Relaxed structures: Fm-3m RbH(100) on P42/mnm TiO2(100)

3 cells of RbH(100) on 4 of TiO2(100), with [001] along [001]; the film is strained by +2.6% and −0.8% in the plane and +0.0% along its normal. The learned potential PET-MAD placed the film on the substrate, for up to three pairs of terminations. DFT then relaxed up to 6 Å on each side of the interface, with the rest of the substrate held and the rest of the film rigid, and the same atoms of each slab alone.

The interface (21 H, 64 O, 21 Rb and 32 Ti atoms), relaxed in r2SCAN+rVV10:
138
Lattice="-5.9148 0 0 -2.9574 -9.175 0 0 0 51.84" pbc="T T F"
O -5.917 -7.46 6.501
O -2.959 -7.46 6.501
O -5.917 -2.873 6.501
O -2.959 -2.873 6.501
Ti -7.397 -6.964 7.476
Ti -4.44 -6.964 7.476
Ti -4.44 -2.377 7.476
Ti -1.482 -2.377 7.476
O -5.912 -5.762 8.258
O -2.955 -5.762 8.258
O -5.912 -1.175 8.258
O -2.955 -1.175 8.258
O -7.393 -8.17 8.844
O -4.435 -8.17 8.844
O -4.435 -3.583 8.844
O -1.478 -3.583 8.844
Ti -5.925 -4.62 9.718
Ti -2.967 -4.62 9.718
Ti -5.925 -0.033 9.718
Ti -2.967 -0.033 9.718
O -7.394 -5.435 10.613
O -4.437 -5.435 10.613
O -4.437 -0.848 10.613
O -1.479 -0.848 10.613
O -5.914 -7.725 11.127
O -2.957 -7.725 11.127
O -5.914 -3.138 11.127
O -2.957 -3.138 11.127
Ti -7.393 -6.881 12.031
Ti -4.436 -6.881 12.031
Ti -4.436 -2.294 12.031
Ti -1.479 -2.294 12.031
O -5.915 -5.983 12.929
O -2.957 -5.983 12.929
O -5.915 -1.396 12.929
O -2.957 -1.396 12.929
O -7.393 -8.277 13.427
O -4.436 -8.277 13.427
O -4.436 -3.689 13.427
O -1.479 -3.689 13.427
Ti -5.915 -4.588 14.325
Ti -2.957 -4.588 14.325
Ti -2.957 0 14.325
Ti 0 0 14.325
O -7.394 -5.485 15.223
O -4.436 -5.485 15.223
O -4.436 -0.898 15.223
O -1.479 -0.898 15.223
O -5.915 -7.779 15.721
O -2.957 -7.779 15.721
O -5.915 -3.192 15.721
O -2.957 -3.192 15.721
Ti -7.393 -6.881 16.619
Ti -4.436 -6.881 16.619
Ti -4.436 -2.294 16.619
Ti -1.479 -2.294 16.619
O -5.915 -5.983 17.517
O -2.957 -5.983 17.517
O -5.915 -1.396 17.517
O -2.957 -1.396 17.517
O -7.393 -8.277 18.015
O -4.436 -8.277 18.015
O -4.436 -3.689 18.015
O -1.479 -3.689 18.015
Ti -5.915 -4.588 18.913
Ti -2.957 -4.588 18.913
Ti -2.957 0 18.913
Ti 0 0 18.913
O -7.395 -5.443 19.831
O -4.435 -5.443 19.83
O -4.437 -0.855 19.832
O -1.478 -0.855 19.832
O -5.916 -7.744 20.345
O -2.958 -7.74 20.342
O -5.915 -3.156 20.349
O -2.958 -3.151 20.343
Ti -7.395 -6.897 21.216
Ti -4.435 -6.898 21.216
Ti -4.433 -2.309 21.22
Ti -1.483 -2.31 21.22
O -5.916 -5.876 22.111
O -2.958 -5.875 22.129
O -5.916 -1.292 22.124
O -2.958 -1.278 22.131
O -7.401 -8.067 22.692
O -4.431 -8.068 22.69
O -4.428 -3.48 22.692
O -1.489 -3.481 22.691
Ti -5.916 -4.642 23.441
Ti -2.959 -4.661 23.486
Ti -5.916 -0.071 23.461
Ti -2.959 -0.042 23.474
O -7.378 -5.125 24.489
O -4.454 -5.127 24.488
O -4.437 -0.53 24.5
O -1.481 -0.523 24.503
Rb -2.992 -1.772 26.981
Rb -2.997 -7.989 27.114
Rb -5.948 -4.974 27.206
H -5.952 -7.957 27.362
H -5.949 -1.911 27.434
H -2.989 -4.877 27.525
Rb -5.968 -7.983 30.274
H -3.01 -7.981 30.286
Rb -3.008 -4.893 30.323
Rb -5.967 -1.878 30.272
H -3.01 -1.831 30.348
H -5.966 -4.938 30.361
H -5.97 -7.976 33.285
Rb -3.013 -7.976 33.285
Rb -5.97 -4.917 33.285
H -3.013 -4.917 33.285
H -5.97 -1.859 33.285
Rb -3.013 -1.859 33.285
Rb -5.97 -7.976 36.265
H -3.013 -7.976 36.265
H -5.97 -4.917 36.265
Rb -3.013 -4.917 36.265
Rb -5.97 -1.859 36.265
H -3.013 -1.859 36.265
H -5.97 -7.976 39.245
Rb -3.013 -7.976 39.245
Rb -5.97 -4.917 39.245
H -3.013 -4.917 39.245
H -5.97 -1.859 39.245
Rb -3.013 -1.859 39.245
Rb -5.96 -7.968 42.221
H -3.013 -7.978 42.237
H -5.971 -4.92 42.237
Rb -3.002 -4.909 42.221
Rb -5.96 -1.851 42.221
H -3.013 -1.861 42.237
H -5.976 -7.986 45.126
H -3.019 -4.928 45.126
H -5.976 -1.869 45.126
Rb -3.014 -7.978 45.199
Rb -5.972 -4.92 45.199
Rb -3.014 -1.862 45.199

The strained slab of Fm-3m RbH(100) alone (21 H and 21 Rb atoms), relaxed in r2SCAN+rVV10:
42
Lattice="-5.9148 0 0 -2.9574 -9.175 0 0 0 32" pbc="T T F"
H -5.993 -8.008 7.146
Rb -3.036 -7.997 7.068
Rb -5.996 -4.938 7.067
H -3.033 -4.95 7.144
H -5.994 -1.891 7.143
Rb -3.034 -1.878 7.073
H -3.035 -7.993 10.039
H -5.996 -4.936 10.037
H -3.032 -1.877 10.036
Rb -5.987 -7.986 10.055
Rb -3.039 -4.938 10.051
Rb -5.981 -1.868 10.056
H -5.978 -7.976 13.019
Rb -3.021 -7.976 13.019
Rb -5.978 -4.917 13.019
H -3.021 -4.917 13.019
H -5.978 -1.859 13.019
Rb -3.021 -1.859 13.019
Rb -5.978 -7.976 15.999
H -3.021 -7.976 15.999
H -5.978 -4.917 15.999
Rb -3.021 -4.917 15.999
Rb -5.978 -1.859 15.999
H -3.021 -1.859 15.999
H -5.978 -7.976 18.978
Rb -3.021 -7.976 18.978
Rb -5.978 -4.917 18.978
H -3.021 -4.917 18.978
H -5.978 -1.859 18.978
Rb -3.021 -1.859 18.978
Rb -5.968 -7.968 21.955
H -3.021 -7.978 21.971
H -5.979 -4.92 21.971
Rb -3.011 -4.909 21.955
Rb -5.968 -1.851 21.955
H -3.021 -1.861 21.971
H -5.985 -7.986 24.86
Rb -3.022 -7.978 24.933
Rb -5.98 -4.92 24.933
H -3.027 -4.928 24.86
H -5.985 -1.869 24.86
Rb -3.022 -1.861 24.933
